Relaxed structures from a DFT study of SiH2I2 adsorbed on Si-terminated C54-TiSi2(111)

They can include metastable forms and reference structures, such as a clean host or a free molecule. Learned potentials proposed many of the starting structures, and made any amorphous part.

A slab (H2I2Si49Ti24), relaxed in rev-vdW-DF2 with the first 30 atoms held:
77
Lattice="11.8869 0 0 -3.2621 11.4608 0 0 0 25" pbc="T T F"
Si 0.07 2.651 6
Si 6.014 2.651 6
Si 2.945 6.471 6
Si 8.889 6.471 6
Si -0.123 10.292 6
Si 5.82 10.292 6
Si 3.042 1.896 6.934
Si 8.986 1.896 6.934
Si -0.026 5.716 6.934
Si 5.917 5.716 6.934
Si 2.849 9.536 6.934
Si 8.792 9.536 6.934
Ti 5.072 0.384 7.256
Ti 11.016 0.384 7.256
Ti 2.004 4.204 7.256
Ti 7.947 4.204 7.256
Ti -1.065 8.024 7.256
Ti 4.879 8.024 7.256
Ti -0.968 3.448 8.19
Ti 4.975 3.448 8.19
Ti 1.907 7.269 8.19
Ti 7.85 7.269 8.19
Ti -1.162 11.089 8.19
Ti 4.782 11.089 8.19
Si 1.062 1.936 8.512
Si 7.005 1.936 8.512
Si 3.937 5.757 8.512
Si 9.88 5.757 8.512
Si 0.868 9.577 8.512
Si 6.812 9.577 8.512
Si 9.93 1.219 9.444
Si 4.007 1.212 9.456
Si 0.93 5.037 9.456
Si 6.868 5.024 9.46
Si -2.146 8.848 9.455
Si 3.797 8.846 9.46
Si 2.928 3.449 9.734
Si 8.869 3.458 9.732
Si -0.147 7.28 9.728
Si 5.787 7.265 9.729
Si 2.735 11.094 9.739
Si 8.671 11.099 9.738
Si 5.893 2.697 10.544
Si 2.817 6.521 10.543
Si 8.76 6.515 10.54
Si -0.246 10.338 10.528
Si 5.707 10.353 10.516
Si -0.062 2.743 10.567
Ti 1.982 1.181 11.147
Ti 7.942 1.185 11.148
Ti -1.095 5.031 11.099
Ti 4.865 5 11.128
Ti 1.794 8.83 11.143
Ti 7.721 8.799 11.101
Ti 4.916 0.461 11.885
Ti 7.831 4.247 11.898
Ti 1.859 4.276 11.877
Ti -1.198 8.064 11.899
Ti 4.735 8.077 11.904
Ti 10.935 0.446 11.961
Si 3.796 2.752 12.292
Si 9.855 2.759 12.276
Si 6.694 6.548 12.25
Si 0.75 6.56 12.264
Si -2.367 10.279 12.271
Si 3.603 10.406 12.27
H 0.702 1.006 12.663
Si 5.923 10.227 12.847
Si 6.145 2.607 12.904
Si 3.086 6.414 12.904
Si 9.029 6.422 12.903
Si -0.033 10.279 12.892
Si 0.299 2.658 13.076
Si 7.625 11.435 14.505
H 7.918 10.156 15.237
I 0.912 1.489 15.651
I 8.902 0.865 15.816

A slab (H2I2Si49Ti24), relaxed in rev-vdW-DF2 with the first 30 atoms held:
77
Lattice="11.8869 0 0 -3.2621 11.4608 0 0 0 25" pbc="T T F"
Si 0.07 2.651 6
Si 6.014 2.651 6
Si 2.945 6.471 6
Si 8.889 6.471 6
Si -0.123 10.292 6
Si 5.82 10.292 6
Si 3.042 1.896 6.934
Si 8.986 1.896 6.934
Si -0.026 5.716 6.934
Si 5.917 5.716 6.934
Si 2.849 9.536 6.934
Si 8.792 9.536 6.934
Ti 5.072 0.384 7.256
Ti 11.016 0.384 7.256
Ti 2.004 4.204 7.256
Ti 7.947 4.204 7.256
Ti -1.065 8.024 7.256
Ti 4.879 8.024 7.256
Ti -0.968 3.448 8.19
Ti 4.975 3.448 8.19
Ti 1.907 7.269 8.19
Ti 7.85 7.269 8.19
Ti -1.162 11.089 8.19
Ti 4.782 11.089 8.19
Si 1.062 1.936 8.512
Si 7.005 1.936 8.512
Si 3.937 5.757 8.512
Si 9.88 5.757 8.512
Si 0.868 9.577 8.512
Si 6.812 9.577 8.512
Si 3.998 1.212 9.458
Si 9.941 1.21 9.459
Si 0.929 5.031 9.457
Si 6.872 5.03 9.459
Si -2.139 8.851 9.458
Si 3.804 8.85 9.458
Si 2.921 3.453 9.736
Si 8.863 3.452 9.735
Si -0.146 7.271 9.737
Si 5.795 7.273 9.735
Si 2.727 11.091 9.736
Si 8.67 11.093 9.736
Si -0.048 2.702 10.538
Si 5.895 2.703 10.539
Si 2.824 6.519 10.537
Si 8.768 6.525 10.538
Si -0.245 10.345 10.537
Si 5.7 10.343 10.54
Ti 1.993 1.185 11.127
Ti 7.936 1.183 11.129
Ti -1.077 5.003 11.12
Ti 4.867 5.005 11.13
Ti 1.798 8.822 11.122
Ti 7.742 8.827 11.129
Ti 10.869 0.449 11.902
Ti 4.924 0.451 11.898
Ti 1.857 4.272 11.898
Ti 7.8 4.268 11.899
Ti -1.216 8.092 11.895
Ti 4.733 8.089 11.9
Si 3.806 2.752 12.263
Si 9.752 2.753 12.263
Si 0.729 6.572 12.269
Si 6.688 6.573 12.262
Si -2.325 10.394 12.264
Si 3.609 10.389 12.266
Si 0.2 2.611 12.898
Si 6.141 2.607 12.899
Si 3.063 6.44 12.898
Si 9.028 6.412 12.898
Si 0.018 10.238 12.898
Si 5.946 10.248 12.899
H -1.473 8.318 15.287
I -0.565 5.285 15.958
I 1.658 8.697 16.016
Si -0.576 7.714 16.312
H -1.024 7.986 17.702

A slab (H2I2Si49Ti24), relaxed in rev-vdW-DF2 with the first 30 atoms held:
77
Lattice="11.8869 0 0 -3.2621 11.4608 0 0 0 25" pbc="T T F"
Si 0.07 2.651 6
Si 6.014 2.651 6
Si 2.945 6.471 6
Si 8.889 6.471 6
Si -0.123 10.292 6
Si 5.82 10.292 6
Si 3.042 1.896 6.934
Si 8.986 1.896 6.934
Si -0.026 5.716 6.934
Si 5.917 5.716 6.934
Si 2.849 9.536 6.934
Si 8.792 9.536 6.934
Ti 5.072 0.384 7.256
Ti 11.016 0.384 7.256
Ti 2.004 4.204 7.256
Ti 7.947 4.204 7.256
Ti -1.065 8.024 7.256
Ti 4.879 8.024 7.256
Ti -0.968 3.448 8.19
Ti 4.975 3.448 8.19
Ti 1.907 7.269 8.19
Ti 7.85 7.269 8.19
Ti -1.162 11.089 8.19
Ti 4.782 11.089 8.19
Si 1.062 1.936 8.512
Si 7.005 1.936 8.512
Si 3.937 5.757 8.512
Si 9.88 5.757 8.512
Si 0.868 9.577 8.512
Si 6.812 9.577 8.512
Si 9.922 1.227 9.44
Si 4.005 1.214 9.451
Si 0.926 5.026 9.462
Si 6.867 5.035 9.454
Si -2.137 8.846 9.459
Si 3.794 8.843 9.451
Si 2.921 3.452 9.725
Si 8.865 3.466 9.734
Si -0.14 7.276 9.743
Si 5.788 7.269 9.719
Si 2.736 11.097 9.727
Si 8.643 11.091 9.731
Si -0.056 2.671 10.537
Si 5.883 2.714 10.54
Si 2.816 6.521 10.547
Si 8.775 6.507 10.544
Si -0.192 10.36 10.522
Si 5.694 10.374 10.548
Ti 2.019 1.189 11.125
Ti 7.91 1.198 11.094
Ti 4.861 5.008 11.116
Ti 7.72 8.807 11.102
Ti -1.074 4.99 11.154
Ti 1.813 8.834 11.153
Ti 4.95 0.443 11.888
Ti 1.89 4.273 11.89
Ti 7.794 4.268 11.897
Ti -1.195 8.08 11.906
Ti 4.724 8.068 11.886
Ti 10.873 0.429 11.99
Si 9.728 2.726 12.236
Si 6.683 6.561 12.238
Si -2.323 10.351 12.174
Si 3.84 2.751 12.264
Si 0.758 6.566 12.258
Si 3.705 10.414 12.27
Si 6.188 2.564 12.902
Si 0.195 2.691 12.881
Si 3.087 6.424 12.917
Si 9.006 6.46 12.909
Si 6.035 10.065 12.924
Si -0.008 10.268 12.893
H -3.192 11.22 13.348
Si 10.488 0.532 14.56
H -0.303 1.073 15.436
I 8.529 1.762 15.61
I 7.046 9.64 15.712

A slab (H2I2Si49Ti24), relaxed in rev-vdW-DF2 with the first 30 atoms held:
77
Lattice="11.8869 0 0 -3.2621 11.4608 0 0 0 25" pbc="T T F"
Si 0.07 2.651 6
Si 6.014 2.651 6
Si 2.945 6.471 6
Si 8.889 6.471 6
Si -0.123 10.292 6
Si 5.82 10.292 6
Si 3.042 1.896 6.934
Si 8.986 1.896 6.934
Si -0.026 5.716 6.934
Si 5.917 5.716 6.934
Si 2.849 9.536 6.934
Si 8.792 9.536 6.934
Ti 5.072 0.384 7.256
Ti 11.016 0.384 7.256
Ti 2.004 4.204 7.256
Ti 7.947 4.204 7.256
Ti -1.065 8.024 7.256
Ti 4.879 8.024 7.256
Ti -0.968 3.448 8.19
Ti 4.975 3.448 8.19
Ti 1.907 7.269 8.19
Ti 7.85 7.269 8.19
Ti -1.162 11.089 8.19
Ti 4.782 11.089 8.19
Si 1.062 1.936 8.512
Si 7.005 1.936 8.512
Si 3.937 5.757 8.512
Si 9.88 5.757 8.512
Si 0.868 9.577 8.512
Si 6.812 9.577 8.512
Si 3.998 1.211 9.458
Si 9.941 1.211 9.459
Si 0.927 5.03 9.456
Si 6.874 5.03 9.458
Si -2.139 8.851 9.46
Si 3.804 8.852 9.457
Si 2.92 3.451 9.734
Si 8.865 3.452 9.737
Si -0.148 7.273 9.736
Si 5.796 7.271 9.734
Si 2.728 11.093 9.738
Si 8.67 11.093 9.735
Si -0.049 2.703 10.539
Si 5.895 2.7 10.54
Si 2.821 6.523 10.535
Si 8.77 6.523 10.54
Si -0.242 10.344 10.542
Si 5.699 10.342 10.535
Ti 1.992 1.186 11.128
Ti 7.936 1.183 11.132
Ti -1.074 5.006 11.13
Ti 4.866 5.003 11.121
Ti 1.798 8.824 11.121
Ti 7.741 8.825 11.129
Ti 4.921 0.452 11.901
Ti 10.872 0.451 11.9
Ti 1.855 4.271 11.895
Ti 7.8 4.27 11.9
Ti -1.209 8.089 11.902
Ti 4.731 8.091 11.893
Si 3.805 2.756 12.264
Si 9.751 2.753 12.264
Si 0.749 6.575 12.268
Si 6.679 6.569 12.26
Si -2.325 10.392 12.261
Si 3.604 10.389 12.272
Si 0.2 2.61 12.899
Si 6.138 2.615 12.902
Si 3.086 6.419 12.896
Si 9.014 6.429 12.901
Si 0.014 10.238 12.903
Si 5.94 10.26 12.891
H 5.644 8.055 15.135
I 4.442 5.199 16.066
I 2.646 8.861 16.067
Si 4.763 7.631 16.26
H 5.352 7.914 17.595

A slab (H2I2Si49Ti24), relaxed in rev-vdW-DF2 with the first 30 atoms held:
77
Lattice="11.8869 0 0 -3.2621 11.4608 0 0 0 25" pbc="T T F"
Si 0.07 2.651 6
Si 6.014 2.651 6
Si 2.945 6.471 6
Si 8.889 6.471 6
Si -0.123 10.292 6
Si 5.82 10.292 6
Si 3.042 1.896 6.934
Si 8.986 1.896 6.934
Si -0.026 5.716 6.934
Si 5.917 5.716 6.934
Si 2.849 9.536 6.934
Si 8.792 9.536 6.934
Ti 5.072 0.384 7.256
Ti 11.016 0.384 7.256
Ti 2.004 4.204 7.256
Ti 7.947 4.204 7.256
Ti -1.065 8.024 7.256
Ti 4.879 8.024 7.256
Ti -0.968 3.448 8.19
Ti 4.975 3.448 8.19
Ti 1.907 7.269 8.19
Ti 7.85 7.269 8.19
Ti -1.162 11.089 8.19
Ti 4.782 11.089 8.19
Si 1.062 1.936 8.512
Si 7.005 1.936 8.512
Si 3.937 5.757 8.512
Si 9.88 5.757 8.512
Si 0.868 9.577 8.512
Si 6.812 9.577 8.512
Si 3.995 1.213 9.457
Si 9.924 1.224 9.456
Si 0.928 5.031 9.458
Si 6.87 5.031 9.456
Si -2.146 8.857 9.46
Si 3.803 8.853 9.454
Si 2.923 3.454 9.727
Si 8.863 3.462 9.743
Si -0.151 7.273 9.737
Si 5.792 7.269 9.727
Si 2.729 11.099 9.737
Si 8.649 11.108 9.737
Si -0.062 2.693 10.504
Si 5.896 2.701 10.543
Si 2.824 6.521 10.54
Si 8.767 6.517 10.545
Si -0.223 10.359 10.546
Si 5.705 10.355 10.517
Ti 1.99 1.196 11.134
Ti 7.933 1.181 11.144
Ti -1.076 5 11.137
Ti 4.866 5.004 11.118
Ti 1.8 8.821 11.123
Ti 7.734 8.821 11.124
Ti 4.919 0.451 11.898
Ti 1.887 4.292 11.881
Ti 7.785 4.273 11.9
Ti -1.202 8.076 11.906
Ti 4.722 8.079 11.889
Ti 10.887 0.447 12.002
Si -2.285 10.373 12.16
Si 3.807 2.755 12.264
Si 9.72 2.762 12.288
Si 0.745 6.568 12.265
Si 6.681 6.573 12.256
Si 3.588 10.383 12.267
Si 0.159 2.728 12.831
Si 6.139 2.606 12.905
Si 3.083 6.43 12.905
Si 9.016 6.432 12.906
Si 0.033 10.216 12.912
Si 5.908 10.197 12.851
H 2.388 1.167 14.696
I 11.243 0.053 15.152
Si 1.477 1.193 15.873
I 1.071 3.507 16.566
H 1.987 0.42 17.036
